Relaxed surfaces of NdCrGeO5 (Pbam)

Miller indices refer to the conventional cell with roughly a = 7.5 Å, b = 8.4 Å, c = 5.8 Å. A slab's termination, or an adsorbate's site, needn't be the most stable one. Unless it was free, the lattice is the bulk crystal's, which may come from another functional.

A (201) slab (16 Cr, 16 Ge, 16 Nd and 80 O atoms), relaxed in r2SCAN:
128
Lattice="8.5645 0 0 0 13.7415 0 0 0 28.384" pbc="T T F"
O 6.572 0.922 7.674
O 6.275 7.792 7.674
O 8.284 3.539 8.466
O 4.718 5.189 8.471
Nd 6.864 5.704 8.503
O 4.563 10.41 8.466
O 8.129 12.06 8.471
Nd 5.983 12.574 8.503
Ge 7.346 2.052 8.725
Ge 5.5 8.923 8.725
O 3.231 1.848 8.906
Cr 4.295 3.372 8.908
O 1.051 8.719 8.906
Cr 8.552 10.242 8.908
O 5.963 2.861 9.546
O 6.884 9.732 9.546
O 8.131 1.029 9.948
O 2.305 6.264 9.857
O 4.716 7.9 9.948
O 1.977 13.135 9.857
Cr 4.186 5.977 10.232
O 8.421 6.307 10.2
Cr 0.097 12.848 10.232
O 4.426 13.177 10.2
Ge 2.977 0.811 10.305
Nd 1.297 4.121 10.329
Ge 1.305 7.682 10.305
Nd 2.985 10.992 10.329
O 3.73 4.079 10.531
O 0.552 10.95 10.531
O 6.11 5.634 10.837
O 6.737 12.504 10.837
O 1.793 1.886 11.254
O 2.489 8.757 11.254
O 8.068 3.397 11.643
O 4.779 10.267 11.643
O 4.192 1.291 11.696
Ge 7.357 6.742 11.688
O 0.09 8.162 11.696
Ge 5.49 13.612 11.688
Cr 8.531 1.476 11.83
Nd 5.719 3.354 11.823
Cr 4.316 8.347 11.83
Nd 7.128 10.224 11.823
O 3.76 6.476 12.095
O 0.522 13.347 12.095
O 6.646 1.097 12.375
O 6.201 7.968 12.375
O 1.806 4.402 12.744
O 2.476 11.272 12.744
O 7.899 5.813 13.104
O 4.948 12.683 13.104
Ge 3.061 5.568 13.423
Ge 1.222 12.439 13.423
Nd 2.726 2.133 13.518
Cr 8.545 3.97 13.459
Nd 1.557 9.004 13.518
Cr 4.302 10.841 13.459
O 4.209 4.1 13.595
O 0.073 10.971 13.595
O 0.379 2.062 13.672
O 3.903 8.933 13.672
O 6.676 3.58 14.113
O 6.171 10.451 14.113
O 1.888 6.677 14.272
O 2.394 13.548 14.272
O 4.661 1.324 14.713
O 8.186 8.195 14.713
O 4.355 6.157 14.79
O 8.492 13.028 14.79
Nd 7.008 1.253 14.867
Cr 0.02 6.287 14.926
Nd 5.839 8.124 14.867
Cr 4.262 13.158 14.926
Ge 5.504 4.689 14.962
Ge 7.343 11.56 14.962
O 0.666 4.445 15.281
O 3.616 11.315 15.281
O 6.758 5.856 15.641
O 6.089 12.726 15.641
O 2.364 2.29 16.01
O 1.918 9.161 16.01
O 4.804 3.781 16.29
O 8.043 10.652 16.29
Nd 1.437 0.033 16.563
Cr 4.249 1.911 16.555
Nd 2.845 6.904 16.563
Cr 0.033 8.781 16.555
O 8.474 2.096 16.689
Ge 1.208 3.516 16.698
O 0.497 6.861 16.742
O 4.372 8.967 16.689
Ge 3.075 10.386 16.698
O 3.786 13.731 16.742
O 6.075 1.501 17.131
O 6.771 8.371 17.131
O 2.455 4.624 17.548
O 1.828 11.494 17.548
O 4.834 6.178 17.854
O 8.012 13.049 17.854
Ge 7.259 2.575 18.08
Nd 7.268 6.136 18.056
Ge 5.587 9.446 18.08
Nd 5.579 13.007 18.056
O 0.144 3.951 18.186
Cr 4.379 4.281 18.153
O 4.139 10.821 18.186
Cr 8.468 11.151 18.153
O 3.849 2.357 18.437
O 0.433 9.228 18.437
O 6.259 3.993 18.528
O 6.587 10.864 18.528
O 1.681 0.525 18.839
O 2.602 7.396 18.839
Cr 0.013 0.015 19.477
O 7.514 1.539 19.479
Cr 4.269 6.886 19.477
O 5.333 8.409 19.479
Ge 3.064 1.335 19.66
Ge 1.218 8.206 19.66
Nd 1.701 4.554 19.882
O 3.847 5.068 19.914
O 0.281 6.718 19.919
Nd 2.581 11.425 19.882
O 0.436 11.939 19.914
O 4.001 13.589 19.919
O 2.29 2.465 20.711
O 1.992 9.336 20.711

A (121) slab (16 Cr, 16 Ge, 16 Nd and 80 O atoms), relaxed in r2SCAN:
128
Lattice="9.4812 0 0 -2.5246 12.5248 0 0 0 28.3913" pbc="T T F"
O 5.29 0.218 7.845
O 5.317 8.183 8.497
O 2.106 4.491 8.624
O -1.959 11.639 8.629
O 7.621 1.572 8.732
O 0.155 8.472 8.662
Cr 3.897 5.152 8.837
O 5.771 5.282 8.762
Cr 2.485 11.353 8.82
Nd 7.423 9.054 8.913
O 8.488 4.712 8.965
O 2.78 1.523 9.221
O 0.658 11.261 9.291
Nd 5.238 1.87 9.437
Ge 8.365 2.992 9.375
Nd 0.796 6.346 9.397
O 2.721 9.436 9.4
Ge -0.607 12.515 9.374
O 3.265 6.698 9.658
Ge 4.124 8.398 9.739
Ge 6.966 5.372 10.029
O 0.361 2.511 10.147
O 7.874 6.94 10.15
Cr 0.86 9.479 10.15
Nd 5.734 12.132 10.148
Cr 2.148 3.301 10.166
O 3.999 3.901 10.214
O 6.999 3.441 10.448
O 3.227 12.202 10.389
O 5.373 9.8 10.457
O -0.983 9.584 10.906
O 1.122 0.076 10.98
O 0.943 7.852 11.239
O 1.494 4.89 11.3
O 4.084 8.086 11.606
O 6.22 5.426 11.711
O 1.531 10.604 11.846
O 8.116 1.105 11.876
O 5.001 1.535 11.923
Cr -0.924 7.872 11.854
Cr 0.509 1.703 11.963
O 2.318 2.428 12.005
Nd 3.849 5.6 11.972
Ge 2.436 12.168 12.089
Ge 5.429 9.324 12.253
O 6.277 10.941 12.491
O -0.763 6.076 12.65
O 6.719 8.132 12.552
Nd 6.859 3.021 12.745
Nd -0.814 11.1 12.715
O -0.129 3.314 12.934
Ge 0.606 4.986 12.921
Ge 3.593 2.077 13.153
Nd 2.138 8.601 13.173
O 3.783 11.869 13.178
O 3.561 0.181 13.275
O 4.521 3.638 13.341
Cr 6.878 6.312 13.362
O 2.003 6.097 13.516
Cr 5.646 12.514 13.494
O 0.556 0.612 13.584
O -0.293 8.795 13.558
O 4.457 9.331 13.81
O 5.019 6.26 13.989
O 6.987 4.641 14.403
O 7.549 1.571 14.581
O 2.818 2.107 14.833
O 1.968 10.289 14.807
O 0.521 4.804 14.876
Cr 3.835 10.912 14.897
Cr 5.128 4.589 15.029
O 7.485 7.263 15.051
O -1.037 10.72 15.116
Nd 0.386 2.3 15.219
Ge -1.069 8.824 15.239
O 5.698 11.557 15.213
Ge 1.918 5.915 15.471
O 2.653 7.587 15.458
Nd 5.147 7.881 15.647
O 3.287 4.825 15.742
Nd 0.813 12.326 15.677
O 5.286 2.769 15.84
O 3.204 12.485 15.901
Ge 6.577 1.578 16.138
Ge 7.045 11.258 16.303
Nd 8.157 5.302 16.42
O 0.207 8.474 16.387
Cr 2.016 9.199 16.429
O 0.993 0.297 16.545
Cr 3.449 3.029 16.538
O 7.004 9.366 16.469
O 3.89 9.796 16.516
O 5.785 5.476 16.681
O 7.922 2.815 16.785
O 1.031 6.011 17.092
O 1.582 3.05 17.153
O 1.403 10.826 17.412
O 3.508 1.317 17.485
O 6.633 1.102 17.934
O 5.006 7.46 17.943
O 6.254 11.224 18.003
Cr 1.665 1.422 18.242
O 4.131 3.961 18.242
O 8.007 7 18.177
Cr 0.377 7.601 18.226
O 2.164 8.39 18.245
Nd 3.747 11.294 18.244
Ge 5.04 5.529 18.363
Ge 7.882 2.503 18.653
O -0.74 4.203 18.734
O -0.197 1.466 18.992
Nd 1.728 4.556 18.994
Ge 3.64 7.909 19.017
Nd 6.767 9.032 18.955
Ge 0.607 10.911 19.018
O -0.658 12.165 19.101
O -0.255 9.379 19.17
O 3.517 6.19 19.426
Nd 4.583 1.847 19.479
O 6.234 5.619 19.63
Cr 8.108 5.749 19.554
Cr 6.996 12.073 19.572
O 2.37 2.429 19.729
O 4.384 9.33 19.659
O 0.418 6.411 19.768
O 1.958 11.786 19.762
O 6.689 2.719 19.895
O 6.716 10.684 20.547

A (100) slab (8 Cr, 8 Ge, 8 Nd and 40 O atoms), relaxed in r2SCAN:
64
Lattice="5.7427 0 0 0 8.5645 0 0 0 30.6083" pbc="T T F"
O 3.831 8.075 7.882
O 2.104 2.204 8.154
Cr 3.631 3.755 8.25
Ge 3.287 0.96 8.617
O 4.569 2.21 8.578
O 5.139 4.729 8.586
Nd 5.566 6.93 8.927
O 2.399 4.749 9.143
Nd 0.604 2.799 9.929
O 0.009 0.454 10.272
O 2.862 0.657 10.299
Ge 2.785 5.486 10.741
O 1.41 6.709 10.745
O 4.185 6.681 10.754
O 4.026 4.229 11.452
Cr 1.446 8.559 11.527
Cr 4.267 0.046 11.562
O 1.626 4.331 11.648
O 1.49 1.886 12.194
O 4.227 1.801 12.409
Ge 2.911 3.038 12.402
Nd 5.671 5.73 12.649
O 5.737 8.113 12.739
O 2.857 7.901 12.771
O 2.878 3.652 14.054
O 5.729 3.844 14.108
Nd 0.018 1.504 14.196
O 1.461 6.147 14.542
Ge 2.848 7.347 14.454
O 4.222 6.138 14.563
O 4.065 0.004 15.301
Cr 1.48 4.294 15.296
Cr 4.258 4.271 15.326
O 1.672 8.562 15.321
O 1.515 2.428 16.059
O 4.277 2.419 16.08
Ge 2.89 1.218 16.168
Nd 5.72 7.062 16.426
O 0.008 4.721 16.514
O 2.86 4.914 16.568
O 0 0.453 17.883
O 2.88 0.665 17.851
Nd 0.067 2.836 17.972
Ge 2.826 5.528 18.221
O 1.51 6.764 18.213
O 4.248 6.68 18.428
O 4.112 4.235 18.974
Cr 4.291 0.006 19.096
Cr 1.47 8.52 19.06
O 1.712 4.337 19.171
O 1.552 1.885 19.868
O 4.327 1.857 19.877
Ge 2.952 3.08 19.881
O 2.876 7.909 20.324
O 5.729 8.112 20.351
Nd 5.134 5.767 20.693
O 3.338 3.816 21.479
Nd 0.171 1.636 21.695
O 0.598 3.837 22.036
O 1.168 6.356 22.044
Ge 2.45 7.606 22.005
Cr 2.107 4.811 22.372
O 3.633 6.362 22.468
O 1.907 0.49 22.74

A (111) slab (12 Cr, 12 Ge, 12 Nd and 60 O atoms), relaxed in r2SCAN:
96
Lattice="9.4812 0 0 3.4783 9.7072 0 0 0 27.3698" pbc="T T F"
O 8.441 1.391 7.807
Nd 2.229 4.205 7.954
O 9.503 4.424 8.16
O 4.354 5.159 8.198
O 5.784 7.696 8.566
Cr 4.071 6.941 8.718
Ge 9.754 0.88 8.819
O 1.729 1.933 8.771
Cr 6.972 2.184 8.755
O 11.572 6.407 8.779
O 8.557 6.883 8.776
Nd 10.346 8.402 8.991
O 3.41 8.863 9.014
O 5.137 2.372 9.131
Ge 8.574 5.181 9.448
O 8.159 9.229 9.436
Ge 7.111 7.757 9.678
O 7.529 3.618 9.82
O 6.978 0.866 10.068
O 2.66 3.974 10.227
Nd 5.188 4.409 10.28
O 7.093 5.995 10.468
Cr 5.061 1.047 10.577
O 9.807 1.215 10.61
O 3.984 6.498 10.564
Ge 1.862 2.4 10.709
Cr 2.121 5.906 10.713
O 9.771 5.262 10.772
O 10.987 7.782 11.138
O 3.192 1.369 11.19
O 6.331 8.287 11.341
Nd 3.925 8.606 11.588
Nd 8.033 2.189 11.893
O 5.634 2.501 11.926
O 8.757 9.4 12.051
O 10.503 3.019 12.201
Cr 3.411 0.011 12.618
Ge 10.054 8.379 12.64
Cr 9.911 4.88 12.655
O 2.272 5.632 12.67
O 8.042 4.307 12.821
O 4.989 4.781 12.836
O 11.487 9.593 12.844
Nd 6.876 6.421 12.889
O 9.331 6.769 13.107
O 1.554 0.205 13.246
Ge 4.913 3.021 13.535
O 4.532 7.19 13.486
Ge 3.614 5.639 13.834
O 3.995 1.47 13.884
O 6.973 8.455 14.123
O 8.677 1.891 14.262
Nd 1.651 2.239 14.48
O 3.538 3.879 14.533
O 9.966 4.353 14.549
O 10 8.774 14.525
Ge 7.954 0.281 14.729
O 6.255 3.028 14.7
Cr 8.098 3.78 14.714
Cr 5.116 8.649 14.751
O 7.506 5.641 15.169
O 3.248 8.967 15.319
O 2.893 6.159 15.443
Nd 9.975 6.471 15.476
Nd 4.602 0.054 15.781
O 2.196 0.372 16.029
O 7.021 0.878 16.231
O 5.336 7.291 16.179
O 8.237 3.399 16.598
Cr 6.406 2.754 16.656
Ge 6.665 6.26 16.66
O 4.543 2.162 16.805
O 8.202 7.445 16.759
Cr 3.466 7.613 16.792
O 1.434 2.665 16.902
Nd 3.339 4.251 17.089
O 5.867 4.686 17.142
O 11.031 7.794 17.302
O 10.479 5.042 17.549
Ge 1.416 0.903 17.691
Ge 9.434 3.479 17.922
O 3.847 9.138 17.933
O 3.39 6.288 18.238
Nd 7.663 0.258 18.378
O 8.596 9.504 18.355
Ge 8.254 7.78 18.55
O 9.451 1.777 18.593
O 6.436 2.253 18.59
Cr 11.036 6.476 18.614
O 6.799 6.726 18.599
Cr 4.456 1.719 18.651
O 2.743 0.963 18.804
O 4.173 3.501 19.172
O 8.506 4.236 19.21
Nd 6.299 4.455 19.415
O 9.567 7.269 19.563
